Relaxed structures from a DFT study of these cases:
- a Ga dangling bond (backed by three N) with added H near the interface of SiO2 on the polar faces of GaN
- a Ga dangling bond (backed by three N) near the interface of SiO2 on the polar faces of GaN

They can include metastable forms and reference structures, such as a clean host or a free molecule. Learned potentials proposed many of the starting structures, and made any amorphous part.

A periodic cell (Ga79H7N75O73Si33, charge +1), relaxed in r2SCAN:
267
Lattice="11.4786 0 0 -0.4415 11.4701 0 0.483 -0.349 25.1699" pbc="T T T"
N 2.294 8.859 0.425
N 8.468 7.236 0.471
N 5.408 8.049 0.641
N 4.593 11.124 0.588
N 9.416 4.163 0.673
N 3.184 5.75 0.693
N 0.105 6.483 0.699
N 1.884 0.467 0.833
N 7.227 1.897 0.844
N 1.013 3.473 0.844
N 10.708 9.573 0.82
N 7.726 10.354 0.83
N 10.318 1.191 0.892
N 4.064 2.717 0.921
N 6.251 4.902 0.887
Ga 8.096 5.46 1.148
Ga 4.059 9.366 1.206
Ga 3.701 0.872 1.349
Ga 4.925 6.286 1.288
Ga 1.854 7.084 1.26
Ga 10.259 7.751 1.25
Ga 7.197 8.557 1.313
Ga 1.024 10.1 1.315
Ga 6.759 0.095 1.38
Ga 8.988 2.428 1.434
Ga 5.85 3.072 1.397
Ga 2.753 4.012 1.439
Ga 11.138 4.744 1.366
Ga 0.564 1.707 1.496
Ga 9.455 10.895 1.49
Ga 6.32 4.977 3.21
N 8.124 5.518 3.181
N 1.894 7.051 3.245
N 10.248 7.782 3.24
N 4.09 9.32 3.212
N 6.75 0.123 3.337
N 3.676 0.896 3.326
N 11.149 4.727 3.32
N 4.955 6.292 3.257
N 7.185 8.535 3.268
N 1.02 10.076 3.276
N 0.581 1.683 3.416
N 8.947 2.444 3.381
N 5.857 3.148 3.356
N 2.77 3.986 3.367
N 9.414 10.851 3.412
Ga 0.115 6.529 3.91
Ga 8.505 7.272 3.938
Ga 5.414 8.061 3.93
Ga 2.344 8.822 3.932
Ga 10.741 9.548 3.949
Ga 1.907 0.38 3.97
Ga 10.288 1.172 4.029
Ga 7.193 1.9 4.008
Ga 4.078 2.683 4.002
Ga 0.999 3.476 4.003
Ga 9.38 4.239 3.967
Ga 3.207 5.775 3.956
Ga 7.635 10.318 3.973
Ga 4.54 11.082 3.961
H 6.272 5.038 5.16
N 1.889 0.381 5.92
N 7.167 1.915 5.941
N 4.077 2.692 5.949
N 0.998 3.462 5.931
N 9.363 4.247 5.914
N 3.228 5.765 5.899
N 0.12 6.521 5.879
N 8.498 7.27 5.9
N 5.42 8.044 5.899
N 2.347 8.828 5.893
N 10.743 9.558 5.9
N 7.631 10.317 5.926
N 4.542 11.091 5.922
N 10.279 1.165 5.971
N 6.29 4.998 6.168
Ga 11.15 4.729 6.542
Ga 1.895 7.041 6.516
Ga 10.269 7.795 6.547
Ga 6.753 0.12 6.58
Ga 3.643 0.887 6.567
Ga 0.59 1.671 6.579
Ga 8.934 2.451 6.552
Ga 5.839 3.155 6.621
Ga 2.748 3.993 6.573
Ga 7.183 8.544 6.587
Ga 4.105 9.317 6.584
Ga 1.011 10.08 6.586
Ga 9.411 10.818 6.557
Ga 8.103 5.523 6.656
Ga 4.932 6.315 6.65
N 1.926 7.04 8.44
N 6.761 0.131 8.533
N 3.64 0.897 8.515
N 0.603 1.663 8.53
N 8.915 2.449 8.475
N 5.838 3.21 8.546
N 2.717 4.006 8.509
N 11.137 4.708 8.481
N 10.257 7.793 8.496
N 7.193 8.548 8.548
N 9.431 10.805 8.502
N 8.039 5.505 8.595
N 4.976 6.277 8.586
N 4.125 9.312 8.553
N 1.013 10.086 8.56
Ga 10.265 1.166 9.032
Ga 0.154 6.516 9.015
Ga 4.037 2.718 9.099
Ga 4.541 11.127 9.146
Ga 1.904 0.391 9.246
Ga 7.166 1.934 9.166
Ga 0.972 3.452 9.205
Ga 9.376 4.208 9.161
Ga 3.199 5.766 9.215
Ga 8.512 7.285 9.232
Ga 5.457 8.034 9.245
Ga 2.334 8.79 9.159
Ga 10.745 9.537 9.224
Ga 7.672 10.334 9.186
Ga 6.26 4.977 9.274
N 10.228 1.177 10.906
N 0.222 6.516 10.876
N 3.979 2.755 10.976
N 7.125 1.948 11.106
N 9.356 4.197 11.091
N 3.217 5.758 11.131
N 2.372 8.793 11.104
N 7.738 10.359 11.13
N 4.532 11.147 11.126
N 0.896 3.422 11.223
N 8.508 7.265 11.199
N 1.927 0.402 11.295
N 6.213 4.949 11.274
N 5.481 8.051 11.255
N 10.788 9.48 11.26
Ga 4.122 9.339 11.518
Ga 11.106 4.837 11.624
Ga 6.799 0.151 11.726
Ga 0.428 1.564 11.729
Ga 8.922 2.408 11.694
Ga 10.35 7.587 11.696
Ga 9.536 10.902 11.698
Ga 3.745 1.042 11.77
Ga 5.717 3.111 11.754
Ga 2.709 3.992 11.824
Ga 8.016 5.443 11.792
Ga 1.886 6.997 11.81
Ga 7.271 8.613 11.915
Ga 1.093 10.031 11.93
Ga 4.91 6.261 11.982
O 10.63 6.042 13.066
O 10.969 0.331 13.197
O 4.888 2.031 13.223
H 2.713 3.927 13.346
H 1.659 6.94 13.316
O 6.652 -0.179 13.463
O 8.939 1.981 13.453
O 8.185 5.296 13.579
O 7.417 8.927 13.705
O 1.478 9.78 13.672
O 4.81 6.365 13.803
Si 9.832 0.924 14.274
Si 9.609 5.575 14.259
Si 7.086 10.347 14.427
Si 4.97 2.423 14.827
O 8.514 11.109 14.759
O 6.067 3.638 14.872
O 3.173 8.082 14.898
Si 2.402 9.503 14.949
O 10.152 4.242 14.966
O 3.567 10.647 14.954
Si 3.937 6.674 15.13
O 3.519 2.911 15.341
O 2.822 5.488 15.331
O 9.634 6.829 15.281
O 10.591 1.676 15.485
O 0.99 3.499 15.692
O 6.115 10.236 15.733
O 5.45 1.2 15.757
Si 10.903 3.204 15.948
Si 2.501 4.021 15.938
O 7.374 5.853 16.034
Si 4.75 11.08 15.985
Si 6.784 4.323 16.162
O 1.557 9.578 16.311
Si 8.526 6.954 16.44
O 4.789 6.798 16.543
O 7.912 3.306 16.704
O 8.2 8.534 16.653
O 10.515 9.885 16.85
O 5.626 4.45 17.296
O 10.357 3.356 17.483
O 2.639 4.103 17.524
Si 0.505 9.603 17.509
Si 9.035 9.662 17.483
O 4.227 10.802 17.489
O 8.124 10.985 17.678
Si 5.275 5.941 17.855
O 9.124 6.479 17.867
Si 8.823 3.21 18.051
O 0.531 8.175 18.298
O 0.918 10.802 18.539
O 6.606 6.438 18.686
O 8.57 1.828 18.832
Si 2.755 4.871 18.92
O 4.07 5.826 18.921
Si 4.879 -0.177 19.017
Si 8.014 0.322 18.989
O 9.391 9.205 19.007
O 6.423 0.272 19.14
O 8.359 4.37 19.096
Si 8.138 5.978 19.056
O 1.463 5.805 19.194
O 3.994 1.163 19.277
Si 0.998 7.303 19.583
O 2.91 3.669 19.971
O 4.028 10.051 20.005
Si 1.199 -0.129 20.065
O 2.27 8.048 20.248
O 1.65 1.411 20.291
Si 3.129 2.108 20.279
O 8.152 11.084 20.337
Si 9.439 10.115 20.355
O 8.597 6.633 20.454
O 10.7 11.116 20.493
O 11.239 7.135 20.641
Si 2.871 9.383 20.935
O 1.686 10.476 21.064
Si 9.778 7.375 21.275
O 9.493 8.959 21.473
O 3.973 2.203 21.66
O 5.371 0.03 22.297
O 3.241 8.944 22.47
Si 4.838 1.457 22.773
O 9.666 6.755 22.804
O 5.734 8.958 23.343
O 11.052 4.588 23.501
O 2.318 5.039 23.524
O 1.112 7.645 23.501
O 6.061 2.213 23.555
O 9.778 2.209 23.581
O 4.918 4.442 23.566
O 6.982 6.553 23.639
O 1.129 1.207 23.725
O 8.355 4.398 23.706
Ga 5.607 10.69 23.747
O 7.79 -0.241 23.795
O 4.289 6.895 23.766
Si 2.27 8.71 23.762
O 8.297 8.65 23.797
O 9.921 10.645 23.816
O 3.709 1.001 23.919
Ga 6.605 3.963 23.919
Ga 0.751 5.896 23.898
Si 8.533 7.075 23.904
O 1.606 10.199 23.868
Si 9.814 3.739 24.025
Si 5.741 7.566 24.035
Ga 10.867 0.885 24.081
Si 3.757 5.384 24.07
Si 2.309 0.275 24.24
Si 8.451 10.176 24.226
H 7.719 1.47 24.988
H 1.505 3.069 24.99
H 11.138 9.345 24.973
H 4.552 2.376 25.074

A periodic cell (Ga79H7N75O73Si33, charge +1), relaxed in r2SCAN:
267
Lattice="11.4786 0 0 -0.4415 11.4701 0 0.483 -0.349 25.1699" pbc="T T T"
N 2.294 8.861 0.43
N 8.449 7.214 0.502
N 4.586 11.124 0.596
N 9.374 4.193 0.698
N 6.235 4.891 0.738
N 3.212 5.745 0.71
N 0.111 6.49 0.705
N 5.396 8.02 0.673
N 1.88 0.475 0.842
N 0.998 3.483 0.847
N 10.703 9.581 0.813
N 7.714 10.374 0.835
N 10.306 1.201 0.9
N 7.188 1.939 0.893
N 4.099 2.735 0.962
Ga 8 5.437 1.236
Ga 1.872 7.075 1.25
Ga 10.253 7.752 1.215
Ga 4.061 9.36 1.201
Ga 3.71 0.894 1.336
Ga 7.177 8.572 1.278
Ga 1.024 10.104 1.304
Ga 6.747 0.127 1.372
Ga 8.968 2.441 1.426
Ga 2.752 4.008 1.427
Ga 11.113 4.753 1.353
Ga 4.985 6.213 1.357
Ga 0.556 1.716 1.491
Ga 5.868 3.196 1.516
Ga 9.448 10.904 1.48
N 8.043 5.508 3.245
N 1.887 7.056 3.244
N 10.247 7.795 3.221
N 7.158 8.566 3.248
N 4.081 9.325 3.213
N 6.743 0.13 3.341
N 3.672 0.897 3.324
N 11.131 4.737 3.322
N 4.974 6.262 3.307
N 1.016 10.081 3.273
N 0.575 1.689 3.416
N 8.941 2.448 3.387
N 5.858 3.199 3.436
N 2.753 3.985 3.365
N 9.41 10.856 3.411
Ga 8.476 7.304 3.785
Ga 9.359 4.245 3.949
Ga 3.202 5.776 3.939
Ga 0.114 6.537 3.889
Ga 5.393 8.055 3.901
Ga 2.339 8.825 3.921
Ga 10.741 9.558 3.93
Ga 4.535 11.086 3.949
Ga 1.906 0.388 3.956
Ga 10.283 1.181 4.015
Ga 7.179 1.907 4.002
Ga 4.07 2.684 3.992
Ga 0.987 3.484 3.993
Ga 6.3 5.003 3.967
Ga 7.629 10.332 3.951
H 9.227 6.43 5.588
N 8.598 7.207 5.841
N 1.895 0.39 5.914
N 7.171 1.904 5.944
N 4.059 2.686 5.947
N 0.981 3.469 5.928
N 9.344 4.267 5.922
N 6.264 4.982 5.925
N 3.216 5.759 5.89
N 0.109 6.535 5.88
N 5.439 8.028 5.886
N 2.352 8.826 5.89
N 10.764 9.591 5.892
N 7.649 10.288 5.918
N 4.548 11.081 5.919
N 10.281 1.168 5.966
Ga 8.936 2.442 6.541
Ga 11.143 4.732 6.549
Ga 1.907 7.037 6.506
Ga 6.754 0.117 6.568
Ga 3.65 0.886 6.557
Ga 0.593 1.675 6.57
Ga 5.829 3.183 6.559
Ga 2.738 3.989 6.56
Ga 4.957 6.259 6.582
Ga 10.368 7.874 6.6
Ga 7.137 8.572 6.596
Ga 4.11 9.306 6.572
Ga 1.037 10.1 6.581
Ga 9.42 10.831 6.551
Ga 7.946 5.376 6.697
N 1.927 7.038 8.433
N 6.769 0.12 8.523
N 3.645 0.888 8.508
N 0.607 1.661 8.525
N 8.92 2.446 8.467
N 5.841 3.214 8.505
N 2.714 4 8.5
N 11.136 4.709 8.486
N 4.986 6.258 8.541
N 10.269 7.799 8.514
N 7.209 8.531 8.524
N 4.135 9.3 8.542
N 9.439 10.801 8.497
N 8.019 5.489 8.602
N 1.021 10.085 8.558
Ga 10.271 1.166 9.027
Ga 0.168 6.508 9.022
Ga 7.162 1.934 9.141
Ga 4.044 2.714 9.075
Ga 4.546 11.119 9.135
Ga 1.91 0.392 9.243
Ga 0.976 3.448 9.203
Ga 9.381 4.197 9.162
Ga 3.207 5.761 9.19
Ga 8.52 7.271 9.222
Ga 5.456 8.01 9.221
Ga 2.34 8.787 9.153
Ga 10.756 9.549 9.241
Ga 7.683 10.333 9.177
Ga 6.236 4.961 9.281
N 10.231 1.174 10.9
N 0.227 6.513 10.879
N 3.986 2.749 10.955
N 7.124 1.944 11.085
N 9.358 4.194 11.088
N 3.225 5.757 11.108
N 2.378 8.79 11.098
N 7.743 10.351 11.117
N 4.536 11.141 11.113
N 0.899 3.42 11.222
N 8.512 7.258 11.182
N 5.489 8.04 11.229
N 1.93 0.4 11.291
N 6.211 4.941 11.272
N 10.792 9.479 11.265
Ga 4.131 9.333 11.502
Ga 11.109 4.835 11.628
Ga 6.802 0.147 11.709
Ga 0.43 1.561 11.728
Ga 8.919 2.402 11.683
Ga 5.717 3.101 11.749
Ga 10.353 7.583 11.698
Ga 9.537 10.9 11.699
Ga 3.75 1.038 11.758
Ga 2.719 3.989 11.806
Ga 8.015 5.438 11.786
Ga 1.897 6.992 11.802
Ga 7.272 8.606 11.902
Ga 1.101 10.028 11.932
Ga 4.91 6.257 11.976
O 10.624 6.05 13.061
O 10.968 0.332 13.192
O 4.885 2.03 13.212
H 2.74 3.932 13.329
H 1.679 6.927 13.308
O 6.651 -0.187 13.444
O 8.929 1.974 13.44
O 8.179 5.308 13.571
O 7.416 8.921 13.69
O 1.473 9.77 13.672
O 4.809 6.38 13.792
Si 9.826 0.923 14.268
Si 9.602 5.578 14.256
Si 7.081 10.341 14.414
O 8.511 11.104 14.744
Si 4.966 2.421 14.821
O 6.062 3.638 14.865
O 10.148 4.237 14.944
O 3.165 8.078 14.904
Si 2.395 9.499 14.953
O 3.561 10.643 14.952
Si 3.936 6.673 15.127
O 3.514 2.905 15.335
O 2.828 5.48 15.315
O 9.633 6.825 15.284
O 10.584 1.677 15.476
O 5.451 1.196 15.742
O 0.986 3.5 15.673
O 6.109 10.231 15.718
Si 10.899 3.206 15.935
Si 2.498 4.019 15.933
O 7.377 5.844 16.03
Si 4.747 11.078 15.981
Si 6.78 4.317 16.16
O 1.547 9.58 16.311
Si 8.523 6.948 16.444
O 4.791 6.791 16.536
O 7.908 3.296 16.695
O 8.193 8.527 16.652
O 10.505 9.878 16.849
O 5.621 4.444 17.292
O 10.353 3.365 17.468
O 2.623 4.111 17.517
Si 0.496 9.599 17.511
Si 9.027 9.655 17.486
O 4.229 10.807 17.487
O 8.112 10.977 17.673
Si 5.271 5.935 17.854
O 9.12 6.476 17.871
Si 8.822 3.207 18.043
O 0.524 8.169 18.296
O 0.906 10.798 18.54
O 6.603 6.431 18.683
O 8.581 1.822 18.819
Si 2.746 4.87 18.92
O 4.062 5.823 18.913
Si 4.877 -0.173 19.018
Si 8.011 0.321 18.984
O 9.384 9.201 19.008
O 6.419 0.284 19.134
O 8.354 4.364 19.087
Si 8.136 5.972 19.061
O 1.457 5.806 19.202
O 3.986 1.161 19.28
Si 0.991 7.306 19.589
O 2.904 3.664 19.963
O 4.031 10.051 20.002
Si 1.192 -0.132 20.068
O 2.266 8.054 20.243
O 1.637 1.41 20.285
Si 3.119 2.104 20.285
O 8.146 11.083 20.332
Si 9.429 10.109 20.359
O 8.597 6.622 20.459
O 10.695 11.103 20.5
O 11.232 7.145 20.648
Si 2.872 9.385 20.934
O 1.688 10.479 21.062
Si 9.769 7.371 21.288
O 9.466 8.954 21.478
O 3.949 2.196 21.67
O 5.35 0.042 22.315
O 3.247 8.943 22.465
Si 4.829 1.476 22.794
O 9.667 6.758 22.817
O 5.731 8.961 23.395
O 4.915 4.469 23.5
O 11.061 4.584 23.536
O 1.118 7.649 23.501
O 6.044 2.234 23.573
O 9.762 2.226 23.619
O 8.361 4.425 23.639
O 2.32 5.035 23.554
O 6.968 6.563 23.642
O 1.119 1.201 23.728
O 7.784 -0.24 23.795
O 4.266 6.91 23.788
O 8.312 8.636 23.836
Si 2.284 8.707 23.763
Ga 5.598 10.702 23.757
O 9.913 10.654 23.82
O 3.703 1.023 23.947
Ga 6.598 4 23.949
Ga 0.757 5.899 23.903
Si 8.524 7.048 23.922
O 1.625 10.201 23.874
Si 9.788 3.767 24.037
Ga 10.853 0.897 24.086
Si 3.769 5.381 24.076
Si 5.726 7.558 24.066
Si 2.307 0.282 24.247
Si 8.443 10.176 24.228
H 7.641 1.558 25.036
H 1.49 3.081 24.992
H 11.134 9.363 24.966
H 4.663 2.411 25.116

A periodic cell (Ga79H7N75O73Si33, charge +1), relaxed in r2SCAN:
267
Lattice="11.4786 0 0 -0.4415 11.4701 0 0.483 -0.349 25.1699" pbc="T T T"
N 2.305 8.845 0.425
N 8.46 7.193 0.508
N 4.594 11.106 0.592
N 9.388 4.172 0.692
N 6.251 4.878 0.742
N 3.226 5.732 0.709
N 0.122 6.484 0.692
N 5.413 8.007 0.679
N 1.892 0.454 0.836
N 1.027 3.454 0.816
N 10.711 9.55 0.819
N 7.723 10.349 0.841
N 10.326 1.17 0.88
N 7.187 1.917 0.875
N 4.118 2.716 0.956
Ga 8.018 5.423 1.244
Ga 1.882 7.062 1.244
Ga 10.253 7.725 1.241
Ga 4.072 9.344 1.202
Ga 3.72 0.877 1.332
Ga 11.149 4.733 1.302
Ga 7.199 8.543 1.312
Ga 1.03 10.084 1.302
Ga 6.755 0.105 1.367
Ga 8.976 2.4 1.378
Ga 2.772 3.99 1.415
Ga 4.999 6.201 1.36
Ga 0.568 1.696 1.478
Ga 5.883 3.183 1.514
Ga 9.46 10.878 1.479
N 1.896 7.044 3.237
N 10.242 7.761 3.245
N 4.088 9.314 3.213
N 6.747 0.115 3.335
N 3.677 0.887 3.322
N 8.948 2.392 3.339
N 11.187 4.715 3.264
N 8.076 5.469 3.262
N 4.99 6.252 3.312
N 7.188 8.525 3.279
N 1.016 10.063 3.272
N 0.583 1.67 3.404
N 5.872 3.191 3.436
N 2.779 3.972 3.353
N 9.419 10.831 3.408
Ga 9.427 4.179 3.805
Ga 3.21 5.767 3.926
Ga 0.121 6.513 3.88
Ga 8.499 7.245 3.92
Ga 5.406 8.05 3.912
Ga 2.344 8.813 3.917
Ga 10.74 9.529 3.939
Ga 4.539 11.076 3.948
Ga 1.911 0.368 3.951
Ga 10.293 1.152 4.004
Ga 7.189 1.893 3.988
Ga 4.087 2.672 3.99
Ga 1.019 3.461 3.972
Ga 6.32 4.993 3.963
Ga 7.634 10.313 3.951
N 9.545 4.14 5.784
H 9.092 5.049 5.823
N 1.887 0.371 5.911
N 7.168 1.93 5.933
N 4.083 2.685 5.947
N 1.038 3.437 5.909
N 6.244 5.009 5.931
N 3.189 5.76 5.881
N 0.107 6.517 5.867
N 8.474 7.271 5.918
N 5.41 8.054 5.898
N 2.339 8.829 5.886
N 10.731 9.544 5.899
N 7.629 10.345 5.915
N 4.54 11.093 5.918
N 10.28 1.17 5.958
Ga 8.921 2.427 6.538
Ga 11.257 4.719 6.536
Ga 1.883 7.05 6.5
Ga 9.413 10.822 6.544
Ga 6.74 0.142 6.567
Ga 3.64 0.888 6.554
Ga 0.596 1.662 6.561
Ga 5.844 3.205 6.57
Ga 2.767 3.98 6.558
Ga 4.891 6.298 6.575
Ga 10.261 7.786 6.554
Ga 7.153 8.611 6.577
Ga 4.093 9.323 6.574
Ga 1.003 10.077 6.574
Ga 7.688 5.79 6.815
N 1.913 7.049 8.429
N 6.753 0.148 8.524
N 3.631 0.901 8.507
N 0.597 1.671 8.518
N 8.907 2.47 8.454
N 5.831 3.235 8.514
N 2.708 4.012 8.499
N 11.132 4.718 8.465
N 4.972 6.277 8.541
N 10.245 7.8 8.502
N 7.183 8.564 8.542
N 4.115 9.319 8.547
N 9.423 10.816 8.494
N 7.988 5.535 8.64
N 1.004 10.092 8.552
Ga 10.261 1.179 9.018
Ga 0.148 6.527 9.013
Ga 7.151 1.954 9.146
Ga 4.032 2.722 9.079
Ga 9.369 4.224 9.13
Ga 4.533 11.135 9.136
Ga 1.896 0.397 9.236
Ga 0.968 3.455 9.2
Ga 3.189 5.775 9.191
Ga 5.44 8.036 9.225
Ga 2.323 8.799 9.151
Ga 10.739 9.551 9.221
Ga 7.663 10.357 9.179
Ga 6.2 4.971 9.314
Ga 8.51 7.331 9.264
N 10.217 1.192 10.891
N 0.212 6.527 10.873
N 3.975 2.763 10.959
N 7.114 1.965 11.089
N 9.342 4.218 11.062
N 3.212 5.77 11.11
N 2.362 8.803 11.096
N 7.729 10.372 11.122
N 4.524 11.156 11.117
N 0.885 3.433 11.215
N 8.499 7.283 11.212
N 5.471 8.056 11.24
N 1.916 0.412 11.287
N 6.194 4.956 11.29
N 10.779 9.492 11.259
Ga 4.113 9.348 11.505
Ga 11.094 4.848 11.616
Ga 6.789 0.167 11.714
Ga 0.417 1.573 11.724
Ga 8.912 2.425 11.674
Ga 10.347 7.599 11.707
Ga 9.526 10.916 11.69
Ga 3.734 1.051 11.757
Ga 5.704 3.114 11.763
Ga 2.705 4.002 11.807
Ga 8.005 5.454 11.789
Ga 1.881 7.006 11.799
Ga 7.254 8.631 11.914
Ga 1.086 10.042 11.929
Ga 4.892 6.276 11.989
O 10.618 6.051 13.06
O 10.964 0.353 13.183
O 4.875 2.044 13.217
H 2.718 3.945 13.33
H 1.662 6.942 13.306
O 8.938 2.006 13.434
O 6.644 -0.156 13.452
O 8.179 5.297 13.571
O 7.4 8.945 13.7
O 1.472 9.786 13.669
O 4.799 6.381 13.804
Si 9.825 0.946 14.261
Si 9.598 5.583 14.258
Si 7.075 10.369 14.419
O 8.508 11.129 14.738
Si 4.958 2.435 14.826
O 6.059 3.647 14.868
O 3.161 8.089 14.903
O 10.145 4.254 14.963
Si 2.391 9.511 14.953
O 3.558 10.654 14.954
Si 3.927 6.684 15.137
O 3.507 2.923 15.335
O 2.814 5.496 15.331
O 9.621 6.84 15.276
O 10.584 1.69 15.474
O 0.982 3.511 15.689
O 6.109 10.256 15.726
O 5.437 1.211 15.752
Si 10.896 3.216 15.947
Si 2.492 4.032 15.944
O 7.37 5.853 16.029
Si 4.74 11.091 15.986
Si 6.777 4.325 16.163
O 1.544 9.589 16.311
Si 8.518 6.956 16.444
O 4.782 6.802 16.546
O 7.904 3.305 16.701
O 8.189 8.534 16.66
O 10.505 9.878 16.853
O 5.617 4.453 17.294
O 10.348 3.364 17.479
O 2.629 4.111 17.527
Si 0.496 9.599 17.515
Si 9.029 9.659 17.493
O 4.223 10.812 17.489
O 8.118 10.983 17.679
Si 5.268 5.943 17.86
O 9.118 6.477 17.868
Si 8.815 3.211 18.05
O 0.528 8.167 18.294
O 0.905 10.795 18.548
O 6.602 6.44 18.685
O 8.572 1.827 18.827
Si 2.749 4.869 18.931
O 4.063 5.825 18.924
Si 4.877 -0.173 19.021
Si 8.012 0.323 18.991
O 9.387 9.204 19.014
O 6.421 0.278 19.138
O 8.348 4.369 19.092
Si 8.134 5.978 19.062
O 1.457 5.803 19.208
O 3.989 1.161 19.284
Si 0.992 7.305 19.59
O 2.908 3.663 19.974
O 4.034 10.048 20
Si 1.196 -0.135 20.076
O 2.267 8.053 20.242
O 1.641 1.408 20.292
Si 3.124 2.102 20.293
O 8.151 11.086 20.338
Si 9.432 10.109 20.367
O 8.597 6.626 20.46
O 10.7 11.1 20.513
O 11.233 7.147 20.646
Si 2.878 9.381 20.934
O 1.697 10.478 21.068
Si 9.771 7.369 21.292
O 9.466 8.951 21.484
O 3.958 2.188 21.675
O 5.366 0.032 22.311
O 3.263 8.935 22.461
Si 4.843 1.464 22.793
O 9.676 6.745 22.817
O 5.745 8.944 23.394
O 4.927 4.457 23.501
O 11.075 4.57 23.535
O 1.133 7.638 23.482
O 6.057 2.224 23.57
O 9.782 2.207 23.617
O 8.374 4.406 23.631
O 2.332 5.028 23.553
O 6.979 6.541 23.648
O 1.135 1.178 23.71
O 7.794 -0.261 23.801
O 4.281 6.9 23.79
O 8.319 8.614 23.839
Si 2.299 8.692 23.759
O 9.92 10.626 23.815
Ga 5.607 10.684 23.754
O 3.717 1.005 23.945
Ga 6.612 3.992 23.949
Ga 0.767 5.894 23.891
Si 8.536 7.029 23.929
O 1.635 10.182 23.87
Si 9.801 3.75 24.03
Ga 10.871 0.867 24.067
Si 3.782 5.371 24.076
Si 5.743 7.544 24.073
Si 2.322 0.262 24.24
Si 8.451 10.152 24.234
H 7.618 1.534 25.019
H 1.531 3.039 24.962
H 11.139 9.32 24.971
H 4.689 2.39 25.111
